Relaxed point defects in Ca3BaO8 (P2/c)

Each is one defect in a periodic cell, named by the atoms that it adds and removes. Nearby atoms may have rearranged, and its site needn't be the most stable one. Unless it was free, the lattice is the bulk crystal's, which may come from another functional.

Ba in place of one O atom (Ba9Ca24O63, charge +2), loosely relaxed in r2SCAN:
96
Lattice="0.2167 7.4382 -7.26 0.2167 -7.4382 -7.26 -12.1328 0 0.004" pbc="T T T"
O -0.067 -0.339 -14.149
O -2.097 1.457 -13.053
O -8.417 -1.377 -12.985
Ba -5.836 1.878 -12.672
O -2.939 -1.418 -12.32
Ba -9.76 0.529 -11.179
O -0.008 -0.624 -11.02
O -5.033 -3.62 -10.863
O -6.523 -3.491 -10.868
O -6.38 -0.133 -10.865
O -4.897 -0.014 -10.896
Ca -8.82 3.559 -10.874
Ca -2.487 -3.278 -10.829
Ca -7.938 -1.751 -10.78
Ca -2.403 0.435 -10.842
O -0.106 0.85 -10.839
O -0.166 -3.323 -10.559
O -2.095 -5.143 -9.357
O -1.951 -1.464 -9.34
O -8.353 1.689 -9.331
O -2.122 2.373 -9.347
O -9.306 -2.627 -9.211
Ca 0.226 -5.162 -9.101
O -9.281 -1.128 -9.124
Ba -5.701 1.885 -9.109
Ca 0.181 2.384 -9.023
Ba -5.45 -1.785 -8.92
Ca -11.713 -1.63 -8.933
O -9.6 2.373 -8.882
O -9.523 -5.241 -8.805
O -3.065 1.416 -8.684
O -3.134 5.205 -8.702
O -3.003 -2.251 -8.635
O -11.41 0.441 -7.669
O -11.345 -6.918 -7.497
O -11.312 -3.459 -7.476
O -11.42 4.195 -7.548
Ca -8.953 -7.005 -7.377
O -6.619 -3.655 -7.355
O -5.107 -7.304 -7.257
O -6.537 0.045 -7.323
Ca -9.004 0.446 -7.346
O -5.085 3.717 -7.278
O -6.58 3.759 -7.301
Ca -9.037 4.158 -7.313
Ca -2.802 -4.122 -7.212
O -5.142 -3.765 -7.19
Ca -2.586 -0.4 -7.161
O -5.046 0.132 -7.164
Ca -2.704 3.295 -7.209
Ca -2.661 7.034 -7.23
O -0.522 -3.908 -7.052
Ca -9.006 -3.562 -7.049
O -0.235 -0.459 -6.947
O -0.33 3.312 -6.922
O -8.592 -1.439 -5.918
O -8.641 2.279 -5.833
O -2.202 5.117 -5.765
Ca -0.096 -5.68 -5.725
O -2.189 -2.26 -5.688
O -2.193 1.468 -5.69
O -8.909 -5.351 -5.61
Ba -5.666 5.632 -5.572
Ba -5.904 -1.793 -5.467
Ca 0.117 1.395 -5.479
Ca 0.159 -2.23 -5.411
Ba -5.944 1.927 -5.444
Ca 0.078 5.141 -5.443
O -9.609 -2.23 -5.155
O -9.667 1.357 -5.236
O -3.306 -5.141 -5.056
O -3.253 -1.411 -5.055
O -3.268 2.298 -5.059
O -9.669 5.162 -5.087
O -11.385 -4.099 -4.081
O -11.58 3.2 -3.998
O -11.483 -0.403 -3.924
O -5.234 -3.667 -3.659
O -6.723 -3.625 -3.654
Ca -9.12 -0.43 -3.708
O -6.739 0.039 -3.676
Ca -9.355 3.028 -3.698
Ca -2.798 -3.259 -3.586
O -5.244 0.054 -3.644
Ca -2.809 0.438 -3.574
O -0.346 -3.341 -3.361
O -0.433 0.419 -3.296
O -8.678 1.384 -2.229
O -8.641 -2.159 -2.104
O -2.263 -1.424 -2.083
Ba -5.97 -1.803 -1.829
Ca 0.045 -1.389 -1.798
Ba -6.036 1.894 -1.846
O -9.779 -1.414 -1.495
O -3.381 1.455 -1.469
O -6.815 0.023 -0.022

Ba in place of one O atom (Ba9Ca24O63, charge -1, atomic moments summing to 0.9 μB), loosely relaxed in r2SCAN:
96
Lattice="0.2167 7.4382 -7.26 0.2167 -7.4382 -7.26 -12.1328 0 0.004" pbc="T T T"
O -4.542 -0.001 -14.486
O -8.427 -1.434 -13.085
O -1.933 1.309 -13.021
Ca 0.333 1.29 -12.775
Ba -5.529 1.669 -12.797
Ba -5.757 -1.848 -12.693
O -9.488 1.442 -12.469
O -2.955 2.164 -12.355
O -3.077 -1.535 -12.304
O -11.214 -0.514 -11.275
O 0.119 2.931 -11.195
Ca -8.897 -0.396 -10.976
Ca -9.803 3.235 -10.954
O -6.489 0.019 -10.861
Ca -2.554 0.323 -10.938
O -6.54 -3.7 -10.822
O -5.047 -3.745 -10.815
O -4.995 -0.068 -10.81
Ca -2.624 -3.287 -10.746
O -0.209 -3.308 -10.564
O -0.174 0.284 -10.636
Ca -2.574 3.833 -10.608
O -8.487 1.678 -9.56
O -1.842 1.976 -9.475
O -8.487 -2.219 -9.424
O -2.092 -1.398 -9.369
O -2.011 -5.097 -9.348
Ca -11.815 -5.122 -9.064
Ca 0.265 -1.423 -9.115
Ba -5.734 1.875 -9.079
Ba -5.847 -1.792 -8.916
Ca 0.237 2.259 -8.923
Ba -5.564 5.646 -8.914
O -9.546 -1.33 -8.84
O -3.144 1.806 -8.807
O -9.587 2.37 -8.806
O -9.462 -5.075 -8.748
O -3.052 -2.224 -8.553
O -2.923 5.038 -8.587
O -11.494 -3.231 -7.635
O -11.34 0.431 -7.622
Ca -2.565 -0.023 -7.498
O -11.404 4.111 -7.521
Ca -9.038 -6.998 -7.354
Ca -9.061 0.539 -7.386
O -5.015 -3.83 -7.314
O -4.729 0.29 -7.316
O -6.621 3.702 -7.289
Ca -9.006 4.191 -7.319
Ca -2.606 -4.22 -7.197
Ca -9.22 -3.083 -7.238
Ca -2.619 6.965 -7.21
O -5.137 3.697 -7.142
O -6.452 -3.609 -6.951
O -0.295 -0.335 -6.96
Ca -2.771 3.365 -7.009
O -0.278 6.927 -6.978
O -0.245 -4.208 -6.936
O -0.365 3.282 -6.9
O -7.072 -0.476 -6.823
O -8.219 -1.168 -6.113
O -8.607 2.314 -5.832
Ba -4.79 -1.658 -5.679
O -2.179 1.562 -5.652
O -8.575 -5.096 -5.598
O -2.135 5.156 -5.615
Ba -5.965 1.716 -5.482
O -2.394 -2.631 -5.413
Ca -0.065 -2.243 -5.446
O -2.274 -1.138 -5.356
Ca 0.136 1.435 -5.411
Ca -11.953 5.096 -5.412
O -9.675 1.474 -5.201
O -9.634 5.114 -5.135
O -9.994 -2.464 -5.026
O -3.286 2.316 -4.978
Ba -7.451 -2.988 -4.458
O -11.604 -0.404 -3.929
O -11.478 3.291 -3.922
Ca -9.336 -0.46 -3.839
O -6.476 -0.391 -3.822
Ca -9.111 3.323 -3.664
O -5.136 -3.634 -3.607
O -5.055 0.001 -3.551
Ca -2.717 0.489 -3.54
O -0.237 -3.245 -3.191
O -0.424 0.512 -3.248
O -8.662 -2.31 -2.288
O -8.803 1.412 -2.272
O -2.36 -1.436 -2.157
Ca 0.017 -1.444 -1.831
Ba -6.084 1.762 -1.785
O -9.739 -1.501 -1.635
O -3.292 1.479 -1.459
O -11.599 0.364 -0.363
O -7.112 -0.028 -0.045

Ba in place of one O atom (Ba9Ca24O63, charge -3, atomic moments summing to 0.9 μB), loosely relaxed in r2SCAN:
96
Lattice="0.2167 7.4382 -7.26 0.2167 -7.4382 -7.26 -12.1328 0 0.004" pbc="T T T"
O -8.478 -1.45 -13.061
O -1.909 1.309 -12.978
Ca 0.329 1.283 -12.755
Ba -5.766 -1.774 -12.745
O -9.56 1.4 -12.363
O -3.069 -1.557 -12.29
O -2.947 2.155 -12.323
O -11.23 -0.531 -11.255
O 0.123 2.959 -11.212
Ca -8.893 -0.399 -10.978
O -6.541 -3.692 -10.868
O -6.498 0.029 -10.851
Ca -2.583 0.314 -10.945
Ca -9.8 3.256 -10.943
O -5.049 -3.75 -10.84
O -5.006 -0.071 -10.804
Ca -2.64 -3.286 -10.733
O -0.19 -3.289 -10.557
O -0.168 0.301 -10.613
Ca -2.589 3.822 -10.598
O -0.029 4.188 -10.419
O -8.479 1.704 -9.529
O -1.836 1.952 -9.462
O -1.949 -5.074 -9.423
O -8.507 -2.2 -9.448
O -2.045 -1.366 -9.393
Ca -11.806 -5.105 -9.077
Ca -11.848 -1.421 -9.105
Ba -5.732 1.895 -9.101
Ba -5.843 -5.662 -8.973
Ba -5.871 -1.892 -8.875
Ca 0.238 2.265 -8.933
O -9.475 -5.054 -8.802
O -9.533 -1.297 -8.829
O -3.145 1.812 -8.805
O -9.593 2.39 -8.79
Ba -5.567 5.786 -8.829
O -3.004 -2.205 -8.582
O -2.87 5.016 -8.579
O -11.411 -7.044 -7.637
O -11.451 -3.231 -7.629
O -11.342 0.442 -7.614
Ca -2.576 -0.035 -7.511
O -11.412 4.107 -7.522
O -4.773 -3.84 -7.395
Ca -9.057 0.562 -7.377
O -4.556 -7.338 -7.279
Ca -9.071 -6.943 -7.34
O -4.738 0.264 -7.325
O -6.621 3.697 -7.292
Ca -8.988 4.243 -7.319
O -7.08 7.317 -7.285
Ca -2.599 -4.276 -7.216
Ca -9.125 -3.072 -7.226
Ca -2.565 6.946 -7.198
O -5.139 3.708 -7.145
O -0.295 -0.337 -6.961
Ca -2.793 3.371 -7.002
O -0.236 6.906 -6.959
O -0.216 -4.206 -6.941
O -6.888 -3.617 -6.917
O -0.373 3.274 -6.903
O -7.096 -0.457 -6.786
O -8.254 -1.092 -6.038
O -8.607 2.329 -5.839
Ba -5.755 -5.793 -5.704
Ba -4.794 -1.762 -5.713
O -2.18 1.557 -5.673
O -8.676 -5.134 -5.562
O -2.126 5.124 -5.585
Ba -5.955 1.704 -5.474
O -2.371 -2.648 -5.394
Ca -0.056 -2.262 -5.449
O -2.275 -1.151 -5.375
Ca 0.129 1.432 -5.411
Ca -11.951 5.08 -5.402
O -9.693 1.505 -5.214
O -9.679 5.084 -5.09
O -10.005 -2.445 -4.997
O -3.286 2.307 -4.992
Ba -7.417 -3.03 -4.444
O -11.599 -0.411 -3.945
O -6.449 -0.423 -3.851
O -11.493 3.278 -3.933
Ca -9.32 -0.459 -3.839
Ca -9.103 3.325 -3.666
O -5.119 -3.625 -3.568
O -5.04 0.003 -3.578
Ca -2.725 0.471 -3.558
O -0.422 0.512 -3.265
O -8.687 -2.315 -2.294
O -8.812 1.42 -2.306
O -2.343 -1.459 -2.179
Ca 0.019 -1.431 -1.841
O -9.788 -1.524 -1.662
O -3.174 1.447 -1.498

Ca in place of one O atom (Ba8Ca25O63, charge +2), loosely relaxed in r2SCAN:
96
Lattice="0.2167 7.4382 -7.26 0.2167 -7.4382 -7.26 -12.1328 0 0.004" pbc="T T T"
O -8.378 -1.414 -13.1
O -1.941 1.44 -13.007
Ca 0.371 1.338 -12.72
O -3.038 -1.46 -12.352
O -9.446 1.445 -12.445
O -11.251 -0.475 -11.251
Ca -8.899 -0.368 -10.972
O -11.314 3.111 -11.041
O -6.562 -3.658 -10.881
O -6.486 0.008 -10.898
O -4.99 -0.027 -10.919
Ca -2.578 0.418 -10.862
Ca -8.905 3.285 -10.925
O -5.068 -3.676 -10.845
Ca -2.608 -3.301 -10.843
O -0.218 -3.371 -10.599
O -0.204 0.355 -10.632
O -0.241 3.968 -10.391
O -8.377 1.518 -9.533
O -2.035 -5.194 -9.352
O -2.107 -1.46 -9.39
O -2.087 2.291 -9.372
O -8.506 5.163 -9.446
O -8.63 -2.005 -9.207
Ca 0.173 -1.46 -9.244
Ca -11.852 -5.187 -9.082
Ba -5.746 -1.826 -9.058
Ba -5.645 1.883 -9.143
Ba -5.833 5.55 -9.064
Ca 0.208 2.085 -8.92
O -9.512 -5.094 -8.79
O -9.479 2.242 -8.792
O -3.12 -2.3 -8.685
O -3.097 1.418 -8.7
O -3.16 5.163 -8.692
O -9.669 -1.117 -8.57
O -11.406 -7.034 -7.614
O -11.395 -3.048 -7.463
Ca -8.488 0.701 -7.458
O -11.362 4.11 -7.545
O -0.189 0.197 -7.432
Ca -9.035 -7.014 -7.324
O -6.607 -3.716 -7.318
O -5.116 -3.744 -7.276
Ca -8.946 -3.388 -7.277
O -6.437 0.057 -7.271
O -6.649 3.605 -7.295
Ca -9.039 4.173 -7.308
Ca -2.689 -4.168 -7.228
Ca -2.487 -0.388 -7.234
O -4.966 0.078 -7.215
Ca -2.709 3.295 -7.208
O -5.153 3.703 -7.238
Ca -2.702 7.002 -7.206
O -0.21 -4.126 -6.981
O -0.317 6.98 -6.969
O -0.346 3.332 -6.936
Ca -10.662 -0.779 -6.499
O -8.569 -5.186 -5.803
O -8.578 -1.551 -5.769
O -2.152 -2.338 -5.72
O -2.251 1.465 -5.696
O -8.7 2.214 -5.718
O -2.178 5.14 -5.719
Ba -5.903 -5.576 -5.465
Ba -5.816 -1.863 -5.481
O -9.761 1.175 -5.482
Ca 0.164 5.149 -5.47
Ba -5.926 5.581 -5.471
Ca -0.001 1.611 -5.394
Ba -5.862 1.898 -5.39
Ca -0.019 -2.714 -5.174
O -3.233 -5.177 -5.097
O -9.687 -2.348 -5.13
O -3.175 -1.464 -5.077
O -9.594 5.161 -5.13
O -3.283 2.289 -5.007
O -11.552 -0.57 -4.191
O -11.424 3.311 -3.928
O -6.688 -3.691 -3.686
O -6.725 -0.028 -3.686
O -5.195 -3.691 -3.647
Ca -9.108 -0.432 -3.632
O -5.231 -0.041 -3.594
Ca -2.8 0.386 -3.567
Ca -9.106 3.397 -3.626
Ca -2.855 -3.325 -3.532
O -0.358 0.327 -3.422
O -8.757 1.471 -2.26
O -2.303 -1.462 -2.091
Ca 0.022 -1.494 -1.795
Ba -6.031 1.85 -1.834
O -9.775 -1.406 -1.561
O -3.352 1.437 -1.466
O -6.855 0.004 -0.048
O -5.358 0.008 -0.009

Ca in place of one O atom (Ba8Ca25O63, charge -2), loosely relaxed in r2SCAN:
96
Lattice="0.2167 7.4382 -7.26 0.2167 -7.4382 -7.26 -12.1328 0 0.004" pbc="T T T"
O -1.873 1.494 -12.95
Ca -11.544 1.329 -12.705
O -9.049 1.182 -12.56
O -3.008 -1.39 -12.344
O -11.223 -0.507 -11.252
O -10.916 2.811 -11.274
Ca -8.843 3.136 -11.062
Ca -8.887 -0.593 -10.853
O -6.448 0.017 -10.888
O -4.951 0.027 -10.949
Ca -2.532 0.471 -10.851
Ca -2.595 -3.294 -10.833
O -0.188 0.329 -10.663
O -7.142 -3.302 -10.563
O -0.227 -3.287 -10.552
O -0.659 4.292 -10.143
O -8.21 -2.566 -9.768
O -8.38 1.445 -9.529
O -2.098 -1.412 -9.401
O -2.182 2.299 -9.355
O -8.478 5.186 -9.402
O -2.025 -5.175 -9.308
Ca 0.253 2.424 -9.285
Ba -5.802 -5.421 -9.17
Ca 0.222 -1.362 -9.178
Ba -5.547 -1.877 -9.133
Ba -5.693 1.865 -9.108
Ca 0.249 -5.123 -9.037
O -9.578 -5.196 -8.884
O -9.422 2.239 -8.776
O -3.172 -5.878 -8.651
O -3.154 1.37 -8.682
O -2.992 -2.294 -8.592
O -3.217 5.226 -8.583
O -9.777 -1.131 -8.4
O -11.398 -7.022 -7.614
Ca -8.938 -3.246 -7.602
O -11.366 4.151 -7.556
O -11.409 -3.129 -7.47
Ca -8.618 0.541 -7.49
Ca -8.983 -7.089 -7.391
Ca -9.054 4.126 -7.36
O -5.147 -7.384 -7.258
O -6.565 -3.618 -7.293
O -6.482 -0.002 -7.308
O -0.269 0.129 -7.33
O -6.628 3.639 -7.293
O -5.131 3.728 -7.266
O -5.073 -3.687 -7.208
Ca -2.457 -0.403 -7.203
O -5.009 0.091 -7.171
Ca -2.652 3.298 -7.244
Ca -2.615 -4.117 -7.146
Ca -2.74 7.115 -7.136
O -0.325 3.328 -6.964
O -0.33 7.016 -6.957
O -0.235 -4.147 -6.898
Ca -10.81 -0.998 -6.448
O -8.566 -5.136 -6.026
O -2.213 1.44 -5.77
O -8.627 2.144 -5.805
O -8.567 5.869 -5.848
O -2.117 -2.299 -5.653
O -8.6 -1.566 -5.741
O -2.186 5.177 -5.73
Ba -5.965 -5.573 -5.495
Ca 0.002 1.544 -5.493
Ca 0.13 5.153 -5.481
Ba -5.855 -1.805 -5.45
O -9.752 1.213 -5.4
Ba -5.827 1.953 -5.367
Ba -5.905 5.492 -5.361
O -9.679 5.082 -5.224
O -3.246 -5.174 -5.1
O -3.184 -1.422 -5.063
O -3.221 2.287 -5.059
O -9.66 -2.355 -5.014
Ca 0.009 -2.923 -4.809
O -11.559 -0.524 -4.126
O -11.582 3.276 -3.968
Ca -9.308 3.159 -3.818
O -6.715 -3.68 -3.652
O -6.731 0.047 -3.668
O -4.946 3.68 -3.665
O -5.222 -3.683 -3.639
Ca -9.148 -0.494 -3.629
O -5.236 0.004 -3.577
Ca -2.818 0.483 -3.573
Ca -2.919 -3.2 -3.453
O -0.397 0.391 -3.415
O -8.731 1.413 -2.276
O -2.584 -1.173 -1.98
Ba -6.046 -1.817 -1.775
Ca -0.135 -1.438 -1.792
O -9.836 -1.447 -1.577
O -6.854 0.007 -0.03

Ca in place of one O atom (Ba8Ca25O63, charge +1, atomic moments summing to 0.9 μB), loosely relaxed in r2SCAN:
96
Lattice="0.2167 7.4382 -7.26 0.2167 -7.4382 -7.26 -12.1328 0 0.004" pbc="T T T"
O -8.368 -1.427 -13.085
O -1.936 1.441 -12.992
Ba -5.707 -1.844 -12.716
Ca -11.737 1.341 -12.703
O -9.412 1.444 -12.444
O -3.028 -1.453 -12.345
O -11.264 -0.472 -11.255
O -11.333 3.108 -11.034
Ca -8.919 3.292 -10.965
O -6.467 0.02 -10.893
O -4.971 -0.014 -10.918
Ca -2.573 0.42 -10.85
Ca -2.595 -3.294 -10.829
Ca -8.921 -0.475 -10.84
O -0.218 -3.352 -10.586
O -0.204 0.361 -10.618
O -0.25 3.974 -10.382
O -8.37 1.555 -9.551
O -8.352 -2.336 -9.518
O -2.091 -1.453 -9.385
O -2.082 2.295 -9.361
O -8.495 5.181 -9.438
O -2.044 -5.189 -9.34
Ca 0.21 -1.436 -9.214
Ca 0.268 -5.172 -9.074
Ba -5.727 -1.869 -9.109
Ba -5.653 1.877 -9.145
Ba -5.822 5.57 -9.068
Ca 0.217 2.075 -8.904
O -9.552 -5.15 -8.805
O -9.467 2.291 -8.814
O -3.089 -2.309 -8.674
O -3.104 1.427 -8.698
O -3.156 5.165 -8.684
O -9.791 -0.958 -8.471
O -11.412 -7.032 -7.603
O -11.372 4.113 -7.551
Ca -8.954 -3.267 -7.473
O -11.426 -3.06 -7.454
Ca -8.524 0.679 -7.507
O -0.265 0.229 -7.362
O -5.136 -7.422 -7.258
Ca -9.038 -6.997 -7.294
O -6.584 -3.711 -7.301
O -5.091 -3.737 -7.26
O -6.453 0.016 -7.309
O -4.977 0.029 -7.253
O -6.63 3.624 -7.293
Ca -9.041 4.18 -7.313
Ca -2.689 -4.165 -7.214
Ca -2.501 -0.394 -7.233
Ca -2.701 3.292 -7.205
O -5.134 3.718 -7.238
Ca -2.701 7.007 -7.194
O -0.234 -4.137 -6.957
O -0.326 6.985 -6.96
O -0.346 3.332 -6.93
Ca -10.694 -0.756 -6.482
O -8.612 -5.111 -5.855
O -8.677 2.205 -5.76
O -2.158 -2.335 -5.691
O -8.607 -1.596 -5.729
O -2.262 1.458 -5.701
O -2.18 5.137 -5.718
Ba -5.941 -5.576 -5.459
Ba -5.842 -1.854 -5.474
O -9.761 1.2 -5.474
Ca 0.162 5.151 -5.466
Ca -0.021 1.608 -5.376
Ba -5.854 1.853 -5.423
Ca -0.01 -2.705 -5.166
O -9.629 5.15 -5.182
O -3.237 -5.18 -5.088
O -9.755 -2.303 -5.064
O -3.192 -1.464 -5.062
O -3.278 2.291 -4.997
O -11.581 -0.541 -4.133
O -11.443 3.31 -3.928
O -6.687 -3.682 -3.671
O -6.721 -0.017 -3.681
Ca -9.105 3.36 -3.674
O -6.682 3.711 -3.69
O -5.194 -3.689 -3.648
Ca -9.115 -0.426 -3.628
O -5.227 -0.04 -3.593
Ca -2.812 0.395 -3.557
O -5.191 3.706 -3.635
Ca -2.855 -3.325 -3.525
O -0.401 0.359 -3.383
O -8.735 1.468 -2.25
O -2.304 -1.454 -2.085
Ca 0.021 -1.481 -1.789
Ba -6.024 1.852 -1.84
O -9.776 -1.4 -1.554
O -3.351 1.434 -1.448
O -6.849 0.003 -0.045

O in place of one Ba atom (Ba7Ca24O65, charge -2), loosely relaxed in r2SCAN:
96
Lattice="0.2167 7.4382 -7.26 0.2167 -7.4382 -7.26 -12.1328 0 0.004" pbc="T T T"
O -8.395 -1.432 -13.062
O -1.919 1.395 -13.003
Ba -5.673 -1.718 -12.656
Ca 0.358 1.441 -12.674
O -2.974 -1.468 -12.312
O -9.512 1.37 -12.306
O -11.291 -0.44 -11.178
O -11.265 3.313 -11.182
Ca -8.842 3.277 -10.968
Ca -8.849 -0.413 -10.938
Ca -2.66 0.457 -10.873
O -4.981 3.666 -10.928
O -4.988 -3.734 -10.849
Ca -2.587 -3.284 -10.808
O -6.479 -0.079 -10.798
O -4.986 -0.069 -10.793
O -0.207 -3.283 -10.563
O -0.222 0.429 -10.557
O -2.06 -5.124 -9.358
O -8.494 -2.267 -9.442
O -8.472 1.458 -9.413
O -8.451 5.181 -9.433
O -2.072 -1.412 -9.345
O -2.046 2.279 -9.34
Ba -5.779 1.832 -9.205
Ba -5.713 5.442 -9.185
Ca 0.251 -5.107 -9.056
Ca 0.263 -1.404 -9.069
Ca -11.848 2.304 -9.075
Ba -5.783 -1.876 -9.046
Ba -5.813 -5.569 -8.892
O -9.545 -5.124 -8.825
O -9.528 -1.407 -8.773
O -9.523 2.315 -8.772
O -3.104 -2.276 -8.673
O -3.108 1.447 -8.683
O -3.046 5.116 -8.713
O -11.438 -6.983 -7.577
O -11.404 -3.258 -7.569
O -11.376 0.44 -7.562
O -11.37 4.151 -7.571
O -6.396 7.211 -7.457
O -4.901 7.253 -7.377
O -6.61 -3.628 -7.305
Ca -9.001 -3.272 -7.293
O -6.586 0.013 -7.256
Ca -8.99 0.445 -7.305
O -6.581 3.73 -7.269
Ca -8.983 4.169 -7.308
Ca -9.112 -6.908 -7.239
O -5.118 -3.678 -7.228
Ca -2.698 -0.429 -7.198
O -5.091 0.025 -7.215
Ca -2.686 3.28 -7.2
O -5.087 3.726 -7.204
Ca -2.646 6.995 -7.193
Ca -2.773 -4.18 -7.146
O -0.33 -4.119 -6.932
O -0.311 -0.409 -6.929
O -0.296 3.295 -6.934
O -0.298 6.983 -6.926
O -6.912 -6.672 -6.592
O -9.036 -5.029 -5.85
O -8.568 -1.399 -5.805
O -8.577 2.284 -5.807
O -2.168 -2.272 -5.715
O -2.163 1.425 -5.716
O -2.154 5.116 -5.718
Ca -11.961 -2.293 -5.433
Ba -5.901 -1.952 -5.439
Ca -11.965 1.427 -5.428
Ba -5.897 1.867 -5.42
Ca -11.96 5.143 -5.422
O -9.633 5.118 -5.154
O -9.632 -2.218 -5.136
O -3.229 -1.436 -5.055
O -9.633 1.444 -5.148
O -3.216 2.272 -5.06
O -3.123 -5.152 -5.049
O -11.483 -0.408 -3.93
O -11.498 3.298 -3.938
O -6.693 -3.761 -3.702
Ca -9.088 -0.409 -3.657
Ca -9.107 3.301 -3.666
Ca -2.793 -3.324 -3.598
O -6.694 0.009 -3.606
O -5.2 0.014 -3.586
Ca -2.811 0.434 -3.555
O -6.7 3.721 -3.638
O -0.418 -3.27 -3.302
O -0.421 0.442 -3.3
O -8.694 1.455 -2.179
O -2.257 -1.424 -2.109
Ca -12.061 -1.417 -1.812
O -9.726 -1.408 -1.52
O -3.31 1.446 -1.441

O in place of one Ba atom (Ba7Ca24O65, charge -4), loosely relaxed in r2SCAN:
96
Lattice="0.2167 7.4382 -7.26 0.2167 -7.4382 -7.26 -12.1328 0 0.004" pbc="T T T"
O -6.903 0.627 -13.892
O -8.53 -1.495 -13.018
O -1.814 1.449 -12.954
Ba -5.638 -1.412 -12.897
Ca -11.641 1.473 -12.685
O -2.909 -1.457 -12.256
O -9.385 1.343 -12.204
O -11.304 -0.473 -11.155
O -11.25 3.35 -11.164
Ca -8.822 3.272 -10.976
Ca -8.837 -0.449 -10.936
Ca -2.61 0.455 -10.874
O -4.972 3.706 -10.897
O -4.994 -3.791 -10.769
Ca -2.628 -3.279 -10.81
O -6.454 -0.052 -10.777
O -4.957 -0.066 -10.74
O -0.205 -3.275 -10.553
O -0.187 0.457 -10.54
O -8.448 5.14 -9.49
O -2.016 -5.054 -9.405
O -8.477 -2.246 -9.401
O -8.446 1.461 -9.401
O -2.064 -1.415 -9.315
O -2.02 2.249 -9.348
Ba -5.758 1.874 -9.19
Ca 0.257 -5.082 -9.056
Ba -5.782 -1.938 -9.063
Ca 0.267 -1.393 -9.071
Ca -11.827 2.314 -9.063
Ba -5.637 5.573 -9.06
O -9.549 -5.049 -8.835
O -9.501 2.327 -8.773
O -9.526 -1.392 -8.749
O -3.092 1.439 -8.681
O -2.894 5.014 -8.741
Ba -5.82 -5.821 -8.627
O -3.103 -2.273 -8.649
O -7.27 6.987 -7.665
O -11.493 -6.943 -7.623
O -11.41 -3.216 -7.579
O -11.359 0.443 -7.555
O -11.357 4.136 -7.568
O -4.576 7.184 -7.5
Ca -9.195 -6.943 -7.301
Ca -8.984 -3.268 -7.297
O -6.572 0.029 -7.259
Ca -8.962 0.47 -7.3
O -6.553 3.712 -7.278
Ca -8.912 4.238 -7.322
Ca -2.761 -4.201 -7.156
O -6.623 -3.661 -7.244
O -5.126 -3.686 -7.192
Ca -2.705 -0.428 -7.192
O -5.078 0.041 -7.22
Ca -2.683 3.277 -7.193
O -5.06 3.706 -7.202
Ca -2.544 6.983 -7.182
O -0.331 -4.08 -6.939
O -0.303 -0.399 -6.925
O -0.286 3.279 -6.929
O -0.189 6.938 -6.893
O -9.654 -4.985 -5.909
O -8.542 -1.375 -5.815
O -8.571 2.301 -5.82
O -2.151 -2.273 -5.717
O -2.15 1.418 -5.72
O -2.153 5.075 -5.689
Ca -11.94 -2.296 -5.431
Ba -5.894 -1.927 -5.425
Ca -11.953 1.43 -5.422
Ba -5.895 1.939 -5.387
Ca -11.964 5.12 -5.408
O -9.599 -2.21 -5.156
O -9.617 1.447 -5.16
O -3.112 -5.164 -5.056
O -3.214 -1.432 -5.064
O -3.205 2.26 -5.064
O -9.706 5.067 -5.021
O -11.477 -0.41 -3.949
O -11.516 3.279 -3.929
O -6.685 -3.732 -3.684
Ca -9.061 3.303 -3.661
O -6.688 3.814 -3.72
Ca -2.8 -3.333 -3.612
Ca -9.054 -0.413 -3.631
O -6.673 0.039 -3.641
O -5.18 0.033 -3.635
Ca -2.822 0.456 -3.523
O -0.431 -3.275 -3.29
O -0.413 0.447 -3.32
O -2.237 -1.423 -2.16
O -8.756 1.484 -2.215
Ca 0.055 -1.417 -1.828
O -9.811 -1.531 -1.641
O -3.217 1.474 -1.445
